Relaxed crystal structures

NaBeB3O6 (Pna21), relaxed in r2SCAN:
{"group": "Pna2_1", "cell": {"a": 9.183, "b": 11.899, "c": 4.343}, "sites": [["Na", "4a", 0.3259, 0.1127, 0.663], ["Be", "4a", 0.0914, 0.0434, 0.2227], ["B", "4a", 0.917, 0.1641, 0.8889], ["B", "4a", 0.0683, 0.2569, 0.2709], ["B", "4a", 0.7219, 0.1027, 0.5481], ["O", "4a", 0.9618, 0.059, 0.9586], ["O", "4a", 0.971, 0.2603, 0.0236], ["O", "4a", 0.8051, 0.1869, 0.6855], ["O", "4a", 0.114, 0.1608, 0.3924], ["O", "4a", 0.7556, 0.9944, 0.5762], ["O", "4a", 0.1031, 0.3644, 0.3733]]}

Na2B4O7 (I41cd), relaxed in r2SCAN:
{"group": "I4_1cd", "cell": {"a": 10.008, "c": 10.352}, "sites": [["Na", "16b", 0.1317, 0.152, 0.85], ["B", "16b", 0.1676, 0.0707, 0.1719], ["B", "16b", 0.9567, 0.1114, 0.055], ["O", "16b", 0.2813, 0.1096, 0.2335], ["O", "16b", 0.0761, 0.1627, 0.1283], ["O", "16b", 0.1434, 0.937, 0.1507], ["O", "8a", 0, 0, -0.0267]]}

Na3B7O12 (F-43c), relaxed in r2SCAN:
{"group": "F-43c", "cell": {"a": 12.642}, "sites": [["Na", "24c", 0, 0.25, 0.25], ["B", "24d", 0.25, 0, 0], ["B", "32e", 0.0985, 0.0985, 0.0985], ["O", "96h", 0.0304, 0.0902, 0.1825]]}

Na6Be3(BO3)4 (R3c), relaxed in r2SCAN:
{"group": "R3c", "cell": {"a": 9.322, "c": 22.878}, "sites": [["Na", "18b", 0.8429, 0.6323, 0.1617], ["Na", "18b", 0.8798, 0.6965, 0.0279], ["B", "6a", 0, 0, 0.1137], ["B", "18b", 0.1292, 0.2655, 0.9511], ["Be", "18b", 0.1495, 0.3168, 0.0756], ["O", "18b", 0.1325, 0.1594, 0.1141], ["O", "18b", 0.0868, 0.2635, 0.0085], ["O", "18b", 1.0165, 0.7102, 0.937], ["O", "18b", 0.7632, 0.7794, 0.9075]]}

BeO (P63mc), relaxed in PBEsol:
{"group": "P6_3mc", "cell": {"a": 2.693, "c": 4.373}, "sites": [["Be", "2b", "1/3", "2/3", 0], ["O", "2b", "1/3", "2/3", 0.3777]]}

Na9Be3B10O21(BO3) (R3), relaxed in r2SCAN:
{"group": "R3", "cell": {"a": 9.12, "c": 22.532}, "sites": [["Na", "9b", 0.8546, 0.6806, 0.164], ["Na", "9b", 0.386, 0.204, 0.6503], ["Na", "9b", 0.8114, 0.6522, 0.0344], ["Be", "9b", 0.1765, 0.3339, 0.0768], ["B", "9b", 0.6697, 0.8314, 0.5739], ["B", "3a", 0, 0, 0.0903], ["B", "3a", 0, 0, 0.5972], ["B", "9b", 0.1309, 0.2663, 0.9549], ["B", "9b", 0.7222, 0.8509, 0.4595], ["O", "9b", 0.1479, 0.1502, 0.0907], ["O", "9b", 0.1168, 0.3377, 0.0054], ["O", "9b", 0.9777, 0.7233, 0.9478], ["O", "9b", 0.7734, 0.7916, 0.9086], ["O", "9b", 0.8369, 0.861, 0.6007], ["O", "9b", 0.6911, 0.8996, 0.5152], ["O", "9b", 0.2978, 0.0175, 0.4522], ["O", "9b", 0.213, 0.2605, 0.4124]]}

CsBeB3O6 (Pna21), relaxed in r2SCAN:
{"group": "Pna2_1", "cell": {"a": 9.692, "b": 12.508, "c": 4.612}, "sites": [["Cs", "4a", 0.3799, 0.0707, 0.65], ["Be", "4a", 0.0886, 0.03, 0.2531], ["B", "4a", 0.9507, 0.1658, 0.9273], ["B", "4a", 0.1065, 0.235, 0.3009], ["B", "4a", 0.7632, 0.1296, 0.5857], ["O", "4a", 0.9779, 0.0612, 0.983], ["O", "4a", 1.0158, 0.25, 0.0668], ["O", "4a", 0.8509, 0.1997, 0.7307], ["O", "4a", 0.1272, 0.1392, 0.4144], ["O", "4a", 0.7739, 0.0243, 0.6229], ["O", "4a", 0.1632, 0.3309, 0.3978]]}

Cs3Na3Be3(BO3)4 (R3m), relaxed in PBEsol:
{"group": "R3m", "cell": {"a": 10.034, "c": 11.983}, "sites": [["Cs", "9b", 0.1363, 0.8637, 0], ["Na", "9b", 0.1979, 0.8021, 0.2688], ["Be", "9b", 0.1577, 0.8423, 0.4799], ["B", "3a", 0, 0, 0.4019], ["B", "9b", 0.1263, 0.8737, 0.7276], ["O", "9b", 0.0801, 0.9199, 0.3998], ["O", "9b", 0.1293, 0.8707, 0.6113], ["O", "18c", 0.0077, 0.2544, 0.7841]]}

Cs3B7O12 (R3m), relaxed in PBEsol:
{"group": "R3m", "cell": {"a": 9.645, "c": 11.328}, "sites": [["Cs", "9b", 0.1352, 0.8648, 0], ["B", "9b", 0.1607, 0.8393, 0.4604], ["B", "3a", 0, 0, 0.4027], ["B", "9b", 0.1214, 0.8786, 0.7035], ["O", "9b", 0.0833, 0.9167, 0.3938], ["O", "9b", 0.138, 0.862, 0.5863], ["O", "18c", -0.0001, 0.2426, 0.769]]}
